Relaxed crystal structures

Be4SeS3 (P-43m), relaxed in r2SCAN+rVV10:
{"group": "P-43m", "cell": {"a": 4.931}, "sites": [["Be", "4e", 0.2566, 0.2566, 0.2566], ["Se", "1a", 0, 0, 0], ["S", "3c", 0, 0.5, 0.5]]}

BeSe (P63mc), relaxed in r2SCAN+rVV10:
{"group": "P6_3mc", "cell": {"a": 3.634, "c": 11.931}, "sites": [["Be", "2a", 0, 0, 0], ["Be", "2b", "1/3", "2/3", 0.2495], ["Se", "2a", 0, 0, 0.1866], ["Se", "2b", "1/3", "2/3", 0.4373]]}
